Relaxed crystal structures

ZrBeSi (Pnma), relaxed in r2SCAN:
{"group": "Pnma", "cell": {"a": 6.382, "b": 3.768, "c": 7.152}, "sites": [["Zr", "4c", 0.0007, 0.25, 0.1881], ["Be", "4c", 0.3028, 0.25, 0.9121], ["Si", "4c", 0.2006, 0.25, 0.5857]]}

TiBeSi (Pnma), relaxed in r2SCAN:
{"group": "Pnma", "cell": {"a": 5.931, "b": 3.625, "c": 6.842}, "sites": [["Ti", "4c", 0.0014, 0.25, 0.1868], ["Be", "4c", 0.2974, 0.25, 0.9066], ["Si", "4c", 0.2005, 0.25, 0.5866]]}

TiBe2Si2 (I4/mmm), relaxed in PBEsol:
{"group": "I4/mmm", "cell": {"a": 3.493, "c": 10.169}, "sites": [["Ti", "2a", 0, 0, 0], ["Be", "4d", 0, 0.5, 0.25], ["Si", "4e", 0, 0, 0.3884]]}

Ti3Be4Si4 (Immm), relaxed in r2SCAN:
{"group": "Immm", "cell": {"a": 12.23, "b": 6.119, "c": 3.591}, "sites": [["Ti", "2d", 0.5, 0, 0.5], ["Ti", "4e", 0.1274, 0, 0], ["Be", "8n", 0.3334, 0.1835, 0], ["Si", "4f", 0.2188, 0.5, 0], ["Si", "4h", 0, 0.1907, 0.5]]}

Ti2Be3Si (R-3m), relaxed in r2SCAN:
{"group": "R-3m", "cell": {"a": 4.57, "c": 11.47}, "sites": [["Ti", "6c", 0, 0, 0.3728], ["Be", "9d", 0.5, 0, 0.5], ["Si", "3a", 0, 0, 0]]}

Ti3Be7Si2 (R3m), relaxed in r2SCAN:
{"group": "R3m", "cell": {"a": 4.544, "c": 21.693}, "sites": [["Ti", "3a", 0, 0, 0], ["Ti", "3a", 0, 0, 0.1433], ["Ti", "3a", 0, 0, 0.8576], ["Si", "3a", 0, 0, 0.4995], ["Si", "3a", 0, 0, 0.3351], ["Be", "3a", 0, 0, 0.6654], ["Be", "9b", 0.5078, 0.4922, 0.0816], ["Be", "9b", 0.4989, 0.5011, 0.9189]]}

Ti2Be3Si (Pmna), relaxed in r2SCAN:
{"group": "Pmna", "cell": {"a": 4.549, "b": 4.656, "c": 6.512}, "sites": [["Ti", "4h", 0, 0.2475, 0.6276], ["Si", "2a", 0, 0, 0], ["Be", "2d", 0, 0.5, 0], ["Be", "4g", 0.25, 0.2658, 0.25]]}

Ti4Be5Si3 (Pm), relaxed in r2SCAN:
{"group": "Pm", "cell": {"a": 5.868, "b": 3.66, "c": 6.711, "beta": 90.07}, "sites": [["Ti", "1a", 0.0014, 0, 0.1868], ["Ti", "1b", 0.4969, 0.5, 0.6797], ["Ti", "1b", 1.0007, 0.5, 0.7805], ["Ti", "1a", 0.4998, 0, 0.2886], ["Be", "1a", 0.2884, 0, 0.8852], ["Be", "1b", 0.2016, 0.5, 0.4052], ["Be", "1b", 0.7036, 0.5, 0.0732], ["Be", "1a", 0.8003, 0, 0.5727], ["Be", "1a", 0.2022, 0, 0.5671], ["Si", "1b", 0.2905, 0.5, 0.0711], ["Si", "1b", 0.7965, 0.5, 0.4006], ["Si", "1a", 0.7081, 0, 0.8959]]}

Ti4Be5Si3 (P2/m), relaxed in r2SCAN:
{"group": "P2/m", "cell": {"a": 4.719, "b": 4.576, "c": 6.526, "beta": 90.51}, "sites": [["Ti", "2m", 0.2487, 0, 0.626], ["Ti", "2n", 0.2494, 0.5, 0.8748], ["Si", "1a", 0, 0, 0], ["Si", "1f", 0, 0.5, 0.5], ["Si", "1d", 0.5, 0, 0], ["Be", "1h", 0.5, 0.5, 0.5], ["Be", "4o", 0.2597, 0.2532, 0.256]]}

Ti3Be7Si2 (Cm), relaxed in r2SCAN:
{"group": "Cm", "cell": {"a": 7.962, "b": 4.514, "c": 7.654, "beta": 110.88}, "sites": [["Ti", "2a", 0, 0, 0], ["Ti", "2a", 0.14, 0, 0.4248], ["Ti", "2a", 0.8531, 0, 0.5698], ["Si", "2a", 0.4929, 0, 0.5084], ["Si", "2a", 0.5837, 0, 0.2327], ["Be", "2a", 0.318, 0, -0.0053], ["Be", "2a", 0.6748, 0, -0.0149], ["Be", "4b", 0.3287, 0.2535, 0.2357], ["Be", "2a", 0.4136, 0, 0.763], ["Be", "4b", 0.6699, 0.2579, 0.7551]]}

TiBeSi (Imma), relaxed in r2SCAN:
{"group": "Imma", "cell": {"a": 4.566, "b": 4.813, "c": 6.559}, "sites": [["Ti", "4e", 0, 0.25, 0.6248], ["Si", "4a", 0, 0, 0], ["Be", "4c", 0.25, 0.25, 0.25]]}

Ti3Be7Si2 (C2/m), relaxed in r2SCAN:
{"group": "C2/m", "cell": {"a": 8.023, "b": 4.525, "c": 7.605, "beta": 111.22}, "sites": [["Ti", "2a", 0, 0, 0], ["Ti", "4i", 0.1431, 0, 0.4257], ["Be", "2d", 0.5, 0, 0.5], ["Si", "4i", 0.5857, 0, 0.2442], ["Be", "4i", 0.3137, 0, 0.0031], ["Be", "8j", 0.3333, 0.2517, 0.2482]]}

Ti3Be7Si2 (C2), relaxed in r2SCAN:
{"group": "C2", "cell": {"a": 7.884, "b": 4.6, "c": 7.565, "beta": 110.06}, "sites": [["Ti", "2a", 0, 0, 0], ["Ti", "4c", 0.1416, -0.0028, 0.4259], ["Be", "2b", 0.5, 0.9781, 0.5], ["Si", "4c", 0.3315, 0.2537, 0.2497], ["Be", "4c", 0.3295, 0.7473, 0.2425], ["Be", "4c", 0.5837, -0.0005, 0.2492], ["Be", "4c", 0.3478, -0.0003, 0.003]]}

Ti4Be5Si3 (P2), relaxed in r2SCAN:
{"group": "P2", "cell": {"a": 4.617, "b": 4.646, "c": 6.552, "beta": 89.23}, "sites": [["Ti", "2e", 0.7517, 0.25, 0.3739], ["Ti", "2e", 0.7519, 0.7571, 0.1248], ["Si", "2e", 0.7387, 0.9955, 0.7398], ["Si", "1a", 0, 0.2772, 0], ["Be", "2e", 0.7411, 0.5028, 0.7423], ["Be", "1c", 0.5, 0.2684, 0], ["Be", "1b", 0, 0.7341, 0.5], ["Be", "1d", 0.5, 0.7314, 0.5]]}

Ti4Be5Si3 (Amm2), relaxed in r2SCAN:
{"group": "Amm2", "cell": {"a": 7.699, "b": 4.564, "c": 8.005}, "sites": [["Ti", "4c", 0.1837, 0, 0.3333], ["Ti", "4c", 0.3171, 0, 0.669], ["Si", "4c", 0.262, 0, 0.0065], ["Si", "2a", 0, 0, 0.8201], ["Be", "4d", 0, 0.2552, 0.0799], ["Be", "2b", 0.5, 0, 0.1796], ["Be", "4e", 0.5, 0.2628, 0.9143]]}

Ti4Be5Si3 (Pmn21), relaxed in r2SCAN:
{"group": "Pmn2_1", "cell": {"a": 7.289, "b": 6.727, "c": 5.876}, "sites": [["Ti", "2a", 0, 0.9498, 0.0018], ["Ti", "2a", 0, 0.0552, 0.5014], ["Ti", "4b", 0.249, 0.4475, 0.499], ["Be", "2a", 0, 0.6497, 0.2897], ["Be", "2a", 0, 0.3392, 0.8015], ["Be", "2a", 0, 0.3352, 0.2025], ["Be", "4b", 0.243, 0.1665, 0.2024], ["Si", "2a", 0, 0.6646, 0.7065], ["Si", "4b", 0.249, 0.8353, 0.2958]]}
